Relaxed structures: Pna21 CdP2(110) on Cc Cu2SnS3(010)

2 cells of CdP2(110) on 3 of Cu2SnS3(010), with [001] along [10-1]; the film is strained by +4.7% and +1.4% in the plane and −2.6% along its normal. The learned potential PET-MAD placed the film on the substrate, for up to three pairs of terminations. DFT then relaxed up to 6 Å on each side of the interface, with the rest of the substrate held and the rest of the film rigid, and the same atoms of each slab alone.

The interface (32 Cd, 48 Cu, 64 P, 72 S and 24 Sn atoms), relaxed in r2SCAN+rVV10:
240
Lattice="8.8374 6.2501 0 -11.0003 6.2501 0 0 0 53.76" pbc="T T F"
S -8.749 5.657 7.212
S -2.137 5.657 7.212
S 4.476 5.657 7.212
S 0.161 2.388 7.269
S -4.227 8.638 7.269
S 2.386 8.638 7.269
Cu 0.351 0.284 7.945
Sn -1.891 3.402 7.89
Sn 4.722 3.402 7.89
Cu -4.036 6.534 7.945
Cu 2.576 6.534 7.945
Sn 0.334 9.652 7.89
Cu -5.503 3.141 9.215
Cu 1.11 3.141 9.215
S -5.553 5.451 9.183
S 1.06 5.451 9.183
S 7.672 5.451 9.183
Cu -7.748 6.211 9.208
Cu -1.135 6.211 9.208
Cu 5.477 6.211 9.208
Cu -3.278 9.391 9.215
S -3.368 2.287 9.413
S -7.755 8.537 9.413
S -1.143 8.537 9.413
S -0.02 2.453 11.136
Sn -4.311 6.194 11.094
Sn 2.301 6.194 11.094
S -4.408 8.703 11.136
S 2.205 8.703 11.136
Sn -2.086 12.444 11.094
Cu -2.226 3.19 11.191
Cu 4.387 3.19 11.191
S -8.634 5.476 11.2
S -2.022 5.476 11.2
S 4.591 5.476 11.2
Cu -0.001 9.44 11.191
S -3.13 2.352 13.135
Cu -7.717 6.321 13.097
Cu -1.105 6.321 13.097
Cu 5.508 6.321 13.097
S -7.517 8.602 13.135
S -0.905 8.602 13.135
Sn -5.417 3.088 13.231
Sn 1.195 3.088 13.231
S -5.52 5.59 13.196
S 1.092 5.59 13.196
S 7.705 5.59 13.196
Sn -3.193 9.338 13.231
S -8.83 5.463 14.899
S -2.217 5.463 14.899
S 4.395 5.463 14.899
Cu 0.053 0.058 15.043
Cu -2.14 3.183 15.014
Cu 4.472 3.183 15.014
Cu -4.334 6.308 15.043
Cu 2.278 6.308 15.043
Cu 0.084 9.433 15.014
S -0.023 2.338 15.158
S -4.411 8.588 15.158
S 2.201 8.588 15.158
Sn -7.611 6.213 16.825
Sn -0.999 6.213 16.825
Sn 5.614 6.213 16.825
S -3.326 2.465 16.86
S 3.286 2.465 16.86
S -5.324 5.477 16.922
S 1.289 5.477 16.922
S -1.102 8.715 16.86
S -3.099 11.727 16.922
Cu -5.523 3.196 16.959
Cu 1.089 3.196 16.959
Cu -3.299 9.446 16.959
Cu -0.023 0.071 18.83
Cu -4.411 6.321 18.83
Cu 2.202 6.321 18.83
S 0.177 2.352 18.868
S -8.827 5.59 18.929
S -2.214 5.59 18.929
S 4.399 5.59 18.929
S -4.211 8.602 18.868
S 2.401 8.602 18.868
Sn -2.111 3.088 18.964
Sn -6.499 9.338 18.964
Sn 0.114 9.338 18.964
S -5.524 5.463 20.632
S 1.089 5.463 20.632
S 7.702 5.463 20.632
Cu -5.447 3.183 20.747
Cu 1.166 3.183 20.747
Cu -3.222 9.433 20.747
Cu -7.641 6.308 20.776
Cu -1.028 6.308 20.776
Cu 5.585 6.308 20.776
S -3.33 2.338 20.89
S 3.283 2.338 20.89
S -1.105 8.588 20.89
S -0.02 2.465 22.593
Sn -10.917 6.213 22.558
Sn -4.305 6.213 22.558
Sn 2.308 6.213 22.558
S -4.408 8.715 22.593
S 2.205 8.715 22.593
Cu -2.217 3.196 22.692
Cu 4.396 3.196 22.692
S -8.63 5.477 22.654
S -2.017 5.477 22.654
S 4.595 5.477 22.654
Cu 0.008 9.446 22.692
Cu -7.63 6.305 24.534
Cu 5.548 6.386 24.503
S -7.562 8.575 24.515
S -3.126 2.392 24.606
S 1.082 5.578 24.635
S 7.691 5.564 24.628
Cu -1.12 6.271 24.617
S -0.889 8.549 24.605
Sn -5.43 3.086 24.729
Sn 1.158 3.064 24.742
S -5.475 5.589 24.722
Sn -3.164 9.305 24.683
S -8.825 5.403 26.232
Cu 4.389 3.23 26.34
S 4.512 5.479 26.311
Cu 2.431 6.393 26.288
Cu -10.914 6.308 26.433
Cu -2.18 3.252 26.509
S -2.143 5.528 26.512
Cu -0.049 9.383 26.546
S -4.532 8.498 26.567
S 2.127 8.618 26.65
S -0.084 2.325 26.694
Cu -4.299 6.231 26.697
Cu -3.171 9.466 27.997
S 1.566 5.465 28.148
S 3.3 2.393 28.156
S -3.517 2.579 28.312
Sn 5.514 6.404 28.304
S -3.22 11.664 28.266
Cu 1.149 3.222 28.43
Sn -8.026 6.231 28.359
S -1.154 8.566 28.426
S -5.552 5.431 28.515
Sn -0.885 5.844 28.648
Cu 2.981 9.394 28.64
Cd -5.54 8.835 29.421
Cd -1.294 11.772 29.947
P -0.6 9.371 30.336
P -5.15 6.397 30.436
P 1.596 8.937 30.434
P 0.21 2.993 30.452
Cd -2.385 3.327 30.517
P -3.055 5.826 30.531
Cd 1.952 6.414 30.481
P 4.567 6.135 30.674
P 4.921 4.127 31.364
P 0.386 1.096 31.477
P 1.227 4.397 31.866
P 5.661 7.565 31.944
P -1.831 8.791 32.129
P -6.397 5.75 32.182
P -2.351 6.655 32.424
P 2.085 9.816 32.379
P 3.131 3.589 32.581
P 7.497 6.705 32.681
Cd -8.345 7.305 32.678
Cd -3.819 10.38 32.686
Cd -0.402 5.328 33.576
Cd 3.973 8.493 33.593
Cd -4.475 6.39 33.985
Cd -0.013 9.514 33.976
Cd -0.856 1.29 35.004
Cd 3.563 4.415 35.004
P -3.79 4.043 35.092
P -9.281 7.093 35.07
P 0.629 7.168 35.092
P -4.862 10.218 35.07
P -1.573 3.751 35.281
P 2.846 6.876 35.281
P -4.679 8.209 35.866
P -0.26 11.334 35.866
P 2.75 2.323 36.395
P 7.169 5.448 36.395
P -4.796 3.637 36.973
P -0.377 6.762 36.973
P -0.869 4.575 37.165
P -6.418 7.74 37.192
P 3.55 7.7 37.165
P -1.999 10.865 37.192
Cd -6.86 5.146 37.255
Cd -2.442 8.271 37.255
Cd 1.12 3.181 38.173
Cd 5.538 6.306 38.173
Cd -2.931 4.245 38.709
Cd 1.487 7.37 38.709
Cd -5.932 8.521 39.624
Cd -1.513 11.646 39.624
P -2.284 1.898 39.713
P -7.775 4.948 39.691
P 2.134 5.023 39.713
P -3.356 8.073 39.691
P -0.067 1.606 39.901
P 4.352 4.731 39.901
P -3.173 6.064 40.487
P 1.246 9.189 40.487
P -6.744 6.428 41.016
P -2.325 9.553 41.016
P 1.128 4.617 41.593
P 5.547 7.742 41.593
P 0.637 2.43 41.786
P -4.912 5.596 41.813
P 5.056 5.555 41.786
P -0.493 8.721 41.813
Cd -0.936 6.126 41.876
Cd 3.483 9.251 41.876
Cd -8.398 7.267 42.791
Cd -3.979 10.392 42.791
Cd -1.396 2.04 43.348
Cd 3.023 5.165 43.348
Cd -4.378 6.445 44.193
Cd 0.041 9.57 44.193
P -1.817 5.921 44.298
P 2.602 9.046 44.298
P 3.596 2.822 44.365
P 8.015 5.947 44.365
P -9.614 5.743 44.551
P -5.195 8.868 44.551
P -1.677 3.909 45.093
P 2.741 7.035 45.093
P -5.055 4.245 45.558
P -0.636 7.37 45.558
Cd 0.737 4.077 46.038
Cd 5.156 7.202 46.038
P 2.662 2.478 46.301
P 7.08 5.603 46.301
Cd -6.971 5.419 46.531
P -9.099 6.636 46.518
Cd -2.553 8.544 46.531
P -4.68 9.761 46.518
P -3.309 3.502 46.591
P 1.11 6.627 46.591

The strained slab of Pna21 CdP2(110) alone (32 Cd and 64 P atoms), relaxed in r2SCAN+rVV10:
96
Lattice="8.8374 6.2501 0 -11.0003 6.2501 0 0 0 30.24" pbc="T T F"
P 0.401 3.006 6.943
P 4.82 6.132 6.942
P -5.191 5.875 7.037
Cd -5.608 8.284 7.039
P -0.773 9 7.038
Cd -1.189 11.409 7.039
P -2.986 5.874 7.257
P 1.433 8.999 7.256
Cd -2.117 3.514 7.515
Cd 2.301 6.639 7.515
P 0.496 1.108 7.986
P 4.915 4.234 7.986
P 1.302 4.42 8.451
P 5.721 7.545 8.451
P -6.235 5.687 8.994
P -1.817 8.812 8.994
P -2.335 6.649 9.2
P 2.084 9.774 9.2
P 3.164 3.623 9.255
P 7.583 6.748 9.255
Cd -8.235 7.285 9.36
Cd -3.817 10.41 9.36
Cd -0.334 5.319 10.234
Cd 4.084 8.444 10.234
Cd -4.389 6.332 10.749
Cd 0.029 9.457 10.749
Cd -0.774 1.248 11.685
Cd 3.645 4.373 11.685
P -3.708 4.001 11.774
P -9.199 7.051 11.752
P 0.711 7.126 11.774
P -4.78 10.176 11.752
P -1.491 3.709 11.963
P 2.928 6.834 11.963
P -4.597 8.167 12.548
P -0.178 11.292 12.548
P 2.832 2.281 13.077
P 7.251 5.406 13.077
P -4.714 3.595 13.655
P -0.295 6.72 13.655
P -0.787 4.533 13.847
P 3.632 7.658 13.847
Cd -6.779 5.104 13.937
P -6.336 7.698 13.874
Cd -2.36 8.229 13.937
P -1.917 10.823 13.874
Cd 1.202 3.139 14.854
Cd 5.62 6.264 14.854
Cd -2.849 4.203 15.39
Cd 1.569 7.328 15.39
Cd -5.85 8.479 16.306
Cd -1.431 11.604 16.306
P -2.202 1.856 16.394
P -7.693 4.906 16.372
P 2.216 4.981 16.394
P -3.275 8.031 16.372
P 0.015 1.564 16.583
P 4.434 4.689 16.583
P -3.091 6.022 17.168
P 1.327 9.147 17.168
P -6.662 6.386 17.698
P -2.244 9.511 17.698
P 1.21 4.575 18.275
P 5.629 7.7 18.275
P 0.719 2.388 18.468
P 5.137 5.513 18.468
P -4.83 5.554 18.494
P -0.411 8.679 18.494
Cd -0.854 6.084 18.558
Cd 3.564 9.209 18.558
Cd -8.316 7.225 19.473
Cd -3.897 10.35 19.473
Cd -1.314 1.998 20.029
Cd 3.105 5.123 20.029
Cd -4.296 6.403 20.874
Cd 0.123 9.528 20.874
P 3.678 2.78 21.047
P -1.735 5.879 20.98
P 8.097 5.905 21.047
P 2.683 9.004 20.98
P -9.532 5.701 21.232
P -5.113 8.826 21.232
P -1.595 3.867 21.775
P 2.823 6.993 21.775
P -4.973 4.203 22.239
P -0.554 7.328 22.239
Cd 0.819 4.035 22.72
Cd 5.238 7.16 22.72
P 2.744 2.436 22.983
P 7.162 5.561 22.983
Cd -6.889 5.377 23.213
P -9.017 6.594 23.199
Cd -2.471 8.502 23.213
P -4.598 9.719 23.199
P -3.227 3.46 23.273
P 1.192 6.585 23.273

The interface (32 Cd, 48 Cu, 64 P, 72 S and 24 Sn atoms), relaxed in r2SCAN+rVV10:
240
Lattice="8.8374 6.2501 0 -11.0003 6.2501 0 0 0 56" pbc="T T F"
S -5.372 5.85 7.425
S 1.24 5.85 7.425
S 7.853 5.85 7.425
Cu -7.228 5.852 8.411
Cu -0.615 5.852 8.411
Cu 5.997 5.852 8.411
Sn -0.016 0.063 9.505
Sn -4.404 6.313 9.505
Sn 2.208 6.313 9.505
S 0.069 2.545 9.658
S -4.319 8.795 9.658
S 2.293 8.795 9.658
S -8.751 5.455 9.824
S -2.138 5.455 9.824
S 4.474 5.455 9.824
Cu -1.909 3.302 10.313
Cu -6.296 9.552 10.313
Cu 0.316 9.552 10.313
S -5.464 5.602 11.721
S 1.149 5.602 11.721
S 7.761 5.602 11.721
Cu -7.658 6.237 11.678
Cu -1.046 6.237 11.678
Cu 5.567 6.237 11.678
S -3.175 2.267 11.766
Sn -5.431 3.097 11.784
Sn 1.182 3.097 11.784
S -7.562 8.518 11.766
S -0.95 8.518 11.766
Sn -3.206 9.347 11.784
S -8.83 5.463 13.466
S -2.217 5.463 13.466
S 4.395 5.463 13.466
Cu 0.053 0.058 13.61
Cu -2.14 3.183 13.581
Cu 4.472 3.183 13.581
Cu -4.334 6.308 13.61
Cu 2.278 6.308 13.61
Cu 0.084 9.433 13.581
S -0.023 2.338 13.724
S -4.411 8.588 13.724
S 2.201 8.588 13.724
S -3.326 2.465 15.427
S 3.286 2.465 15.427
Sn -7.611 6.213 15.392
Sn -0.999 6.213 15.392
Sn 5.614 6.213 15.392
S -1.102 8.715 15.427
Cu -5.523 3.196 15.526
Cu 1.089 3.196 15.526
S -5.324 5.477 15.488
S 1.289 5.477 15.488
Cu -3.299 9.446 15.526
S -3.099 11.727 15.488
Cu -0.023 0.071 17.397
S 0.177 2.352 17.435
Cu -4.411 6.321 17.397
Cu 2.202 6.321 17.397
S -4.211 8.602 17.435
S 2.401 8.602 17.435
Sn -2.111 3.088 17.531
S -8.827 5.59 17.496
S -2.214 5.59 17.496
S 4.399 5.59 17.496
Sn -6.499 9.338 17.531
Sn 0.114 9.338 17.531
S -5.524 5.463 19.199
S 1.089 5.463 19.199
S 7.702 5.463 19.199
Cu -5.447 3.183 19.313
Cu 1.166 3.183 19.313
Cu -7.641 6.308 19.343
Cu -1.028 6.308 19.343
Cu 5.585 6.308 19.343
Cu -3.222 9.433 19.313
S -3.33 2.338 19.457
S 3.283 2.338 19.457
S -1.105 8.588 19.457
Sn -10.917 6.213 21.125
Sn -4.305 6.213 21.125
Sn 2.308 6.213 21.125
S -0.02 2.465 21.16
S -8.63 5.477 21.221
S -2.017 5.477 21.221
S 4.595 5.477 21.221
S -4.408 8.715 21.16
S 2.205 8.715 21.16
Cu -2.217 3.196 21.259
Cu 4.396 3.196 21.259
Cu 0.008 9.446 21.259
Cu -7.717 6.321 23.13
Cu -1.105 6.321 23.13
Cu 5.508 6.321 23.13
S -3.13 2.352 23.167
S -5.52 5.59 23.229
S 1.092 5.59 23.229
S 7.705 5.59 23.229
S -7.517 8.602 23.167
S -0.905 8.602 23.167
Sn -5.417 3.088 23.264
Sn 1.195 3.088 23.264
Sn -3.193 9.338 23.264
S -8.83 5.463 24.932
S -2.217 5.463 24.932
S 4.395 5.463 24.932
Cu -2.14 3.183 25.046
Cu 4.472 3.183 25.046
Cu 0.084 9.433 25.046
Cu 0.053 0.058 25.075
Cu -4.334 6.308 25.075
Cu 2.278 6.308 25.075
S -0.036 2.337 25.195
S -4.43 8.583 25.168
S 2.205 8.585 25.212
S 3.253 2.486 26.843
Sn -7.597 6.243 26.837
S -1.151 8.704 26.794
S -3.309 2.451 26.905
S -5.35 5.407 26.899
S 1.257 5.431 26.936
Sn -1.043 6.197 26.906
Sn 5.602 6.193 26.873
Cu -3.318 9.442 26.98
S -3.099 11.719 26.984
Cu 1.046 3.123 27.051
Cu 3.326 9.373 27.088
Cu 0.279 0.442 28.376
Cu 2.49 6.523 28.397
S -4.406 8.412 28.697
Sn 0.024 9.456 28.834
S -8.787 5.671 28.93
Cu -4.475 6.044 28.92
Sn 4.397 3.145 28.973
Sn -2.099 3.176 28.967
S -2.231 5.62 29.016
S 4.462 5.635 28.996
S 0.208 2.533 29.081
S 2.325 8.629 29.062
Cu -4.967 3.779 29.974
Cu -3.403 8.783 30.582
S -1.191 8.633 30.661
S 3.082 2.343 30.757
S -3.418 2.291 30.871
Cu 1.158 3.59 31.237
Cd -5.571 5.917 31.239
Cd 1.042 8.009 31.868
P 1.647 5.607 32.296
P 3.863 5.592 32.548
P -8.02 5.773 32.483
P -0.336 2.517 32.627
P -2.492 3.223 32.631
P -4.046 9.093 32.645
Cd -10.586 6.315 32.787
Cd 4.399 3.165 32.931
P -3.808 6.979 33.14
P 0.915 10.034 33.395
P -2.754 10.458 33.873
P -7.251 7.167 34.051
P -3.726 2.372 34.26
P 0.631 5.506 34.269
P 4.572 6.461 34.423
P 0.176 3.346 34.581
Cd -1.531 6.952 34.55
P -0.907 9.532 34.607
Cd -5.707 3.911 34.744
P -5.312 6.451 34.691
Cd 2.112 1.987 35.649
Cd 6.53 5.122 35.573
Cd 2.498 6.173 36.026
Cd -1.927 3.018 36.092
Cd -4.904 7.303 37.03
Cd -0.486 10.428 37.03
P 3.162 3.805 37.118
P -2.329 6.856 37.096
P 7.581 6.93 37.118
P 2.09 9.981 37.096
P -10.04 6.638 37.307
P -5.621 9.763 37.307
P -2.146 4.847 37.892
P 2.273 7.972 37.892
P -5.717 5.21 38.421
P -1.298 8.336 38.421
P 2.156 3.399 38.999
P 6.575 6.524 38.999
P 1.665 1.212 39.191
P 6.083 4.337 39.191
P -3.884 4.378 39.218
P 0.534 7.503 39.218
Cd 0.092 4.908 39.281
Cd 4.51 8.033 39.281
Cd -7.347 6.068 40.199
Cd -2.929 9.193 40.199
Cd -0.398 0.882 40.735
Cd 4.021 4.007 40.735
P -0.823 4.711 41.717
Cd -3.398 5.158 41.65
P 3.596 7.836 41.717
P -6.333 7.91 41.739
Cd 1.02 8.283 41.65
P -1.914 11.036 41.739
P -4.115 7.618 41.928
P 0.303 10.743 41.928
P -0.64 2.702 42.513
P 3.779 5.827 42.513
P -4.211 3.066 43.042
P 0.208 6.191 43.042
P -7.339 7.505 43.62
P -2.92 10.63 43.62
P -2.379 2.233 43.839
P -7.83 5.317 43.812
P 2.04 5.358 43.839
P -3.411 8.442 43.812
Cd 1.597 2.764 43.902
Cd 6.016 5.889 43.902
Cd -5.864 3.905 44.818
Cd -1.446 7.03 44.818
Cd -5.444 8.052 45.374
Cd -1.026 11.177 45.374
Cd -1.844 3.082 46.219
Cd 2.574 6.207 46.219
P 0.716 2.559 46.325
P 5.135 5.684 46.325
P -4.871 5.71 46.391
P -0.452 8.835 46.391
P -2.662 5.506 46.577
P 1.757 8.631 46.577
P -10.144 6.797 47.12
P -5.726 9.922 47.12
P 1.897 4.008 47.584
P 6.316 7.133 47.584
Cd -7.73 6.964 48.064
Cd -3.311 10.089 48.064
P -5.805 5.365 48.327
P -1.387 8.49 48.327
P -2.147 6.399 48.544
P 2.272 9.524 48.544
P 3.643 3.264 48.617
Cd -0.019 5.182 48.558
P 8.062 6.389 48.617
Cd 4.399 8.307 48.558
